Relaxed structures from a DFT study of a free-standing (100) film of 6 cation layers cut from antipolar orthorhombic (Pbca) Hf0.5Zr0.5O2; indexed on a 10.0 × 5.2 × 5.1 Å cell, Hf and Zr in alternate planes, with 2 H2O taken up on each face per 27 Å² cell

They can include metastable forms, forms that only their symmetry keeps from distorting, and reference structures, such as a clean host or a free molecule. Many lattices were held, and may come from another functional. Learned potentials proposed many of the starting structures, and made any amorphous part.

A film (8 H, 6 Hf, 28 O and 6 Zr atoms), relaxed in r2SCAN+rVV10:
48
Lattice="5.0634 0 0 0 5.2385 0 0 0 30.5" pbc="T T F"
H 2.348 1.028 7.02
H 4.918 1.615 7.015
O 4.044 1.987 7.245
O 1.49 0.649 7.278
H 1.697 3.114 7.273
H 4.231 4.846 7.308
O 1.831 3.265 8.213
O 4.374 4.634 8.235
Zr 3.796 2.76 9.072
Hf 1.253 5.094 9.096
O 2.552 1.235 10.011
O 0.037 1.382 10.016
O 0.014 3.887 10.455
O 2.528 3.964 10.457
Zr 3.832 0.162 11.399
Hf 1.304 2.45 11.391
O 3.191 1.985 12.325
O 0.673 0.676 12.352
O 0.665 3.296 13.132
O 3.186 4.604 13.161
Zr 3.824 2.79 14.088
Hf 1.294 5.057 14.096
O 0.002 1.245 15.024
O 2.515 1.364 15.021
O 2.54 3.865 15.476
O 0.026 3.984 15.479
Zr 3.781 0.171 16.412
Hf 1.248 2.438 16.403
O 4.42 1.986 17.338
O 1.877 0.677 17.368
O 1.869 3.296 18.147
O 4.414 4.605 18.175
Zr 3.773 2.782 19.1
Hf 1.238 5.07 19.109
O 0.014 1.346 20.042
O 2.528 1.269 20.045
O 5.053 3.855 20.488
O 2.505 4.002 20.483
Zr 3.81 0.142 21.427
Hf 1.289 2.476 21.404
O 0.712 0.647 22.285
O 3.232 2.015 22.264
H 0.847 0.494 23.225
H 3.375 2.227 23.192
O 1.052 3.271 23.221
O 3.562 4.608 23.254
H 0.194 3.649 23.479
H 2.688 4.236 23.485

A film (8 H, 6 Hf, 28 O and 6 Zr atoms), relaxed in r2SCAN+rVV10:
48
Lattice="5.0634 0 0 0 5.2385 0 0 0 30.6" pbc="T T F"
H 0.804 1.078 7.019
H 3.269 1.539 7.024
O 4.081 1.982 7.34
O 1.587 0.625 7.377
H 1.635 3.101 7.393
H 4.158 4.883 7.439
O 1.799 3.254 8.328
O 4.352 4.63 8.346
Zr 3.789 2.752 9.169
Hf 1.249 5.091 9.198
O 2.557 1.227 10.116
O 0.041 1.38 10.117
O 0.023 3.89 10.552
O 2.538 3.951 10.552
Zr 3.838 0.156 11.499
Hf 1.309 2.447 11.49
O 3.197 1.98 12.425
O 0.679 0.671 12.451
O 0.671 3.292 13.23
O 3.191 4.599 13.259
Zr 3.83 2.786 14.186
Hf 1.3 5.053 14.195
O 0.009 1.241 15.121
O 2.522 1.36 15.119
O 2.547 3.861 15.574
O 0.033 3.98 15.577
Zr 3.789 0.167 16.509
Hf 1.255 2.434 16.501
O 4.427 1.982 17.435
O 1.884 0.673 17.465
O 1.877 3.291 18.245
O 4.423 4.601 18.272
Zr 3.783 2.778 19.197
Hf 1.247 5.066 19.206
O 0.023 1.342 20.138
O 2.538 1.265 20.141
O 0 3.85 20.585
O 2.515 3.998 20.58
Zr 3.821 0.137 21.523
Hf 1.299 2.471 21.5
O 0.724 0.641 22.38
O 3.244 2.012 22.36
H 0.859 0.486 23.32
H 3.383 2.218 23.289
O 1.065 3.266 23.317
O 3.574 4.608 23.352
H 0.206 3.644 23.575
H 2.701 4.232 23.581

A film (8 H, 6 Hf, 28 O and 6 Zr atoms), relaxed in r2SCAN+rVV10:
48
Lattice="5.0634 0 0 0 5.2385 0 0 0 30.7" pbc="T T F"
H 0.806 1.066 7.021
H 3.274 1.526 7.022
O 4.082 1.974 7.339
O 1.585 0.606 7.377
H 1.632 3.095 7.39
H 4.154 4.858 7.435
O 1.793 3.239 8.326
O 4.345 4.615 8.345
Zr 3.781 2.737 9.169
Hf 1.241 5.077 9.198
O 2.548 1.214 10.117
O 0.033 1.365 10.118
O 0.013 3.876 10.552
O 2.528 3.938 10.552
Zr 3.828 0.143 11.5
Hf 1.299 2.435 11.492
O 3.185 1.968 12.427
O 0.667 0.66 12.453
O 0.658 3.281 13.231
O 3.177 4.588 13.26
Zr 3.818 2.776 14.188
Hf 1.288 5.042 14.197
O 5.059 1.23 15.124
O 2.509 1.349 15.121
O 2.533 3.85 15.576
O 0.02 3.969 15.579
Zr 3.775 0.156 16.512
Hf 1.241 2.423 16.503
O 4.415 1.969 17.44
O 1.871 0.663 17.469
O 1.862 3.281 18.246
O 4.407 4.589 18.274
Zr 3.764 2.763 19.2
Hf 1.23 5.055 19.208
O 0.001 1.321 20.147
O 2.516 1.258 20.147
O 5.044 3.835 20.583
O 2.496 3.986 20.581
Zr 3.811 0.12 21.53
Hf 1.287 2.459 21.502
O 0.736 0.621 22.373
O 3.247 1.997 22.355
H 0.897 0.476 23.309
H 3.437 2.239 23.266
O 0.944 3.227 23.323
O 3.51 4.595 23.36
H 1.723 3.686 23.679
H 4.317 4.146 23.678
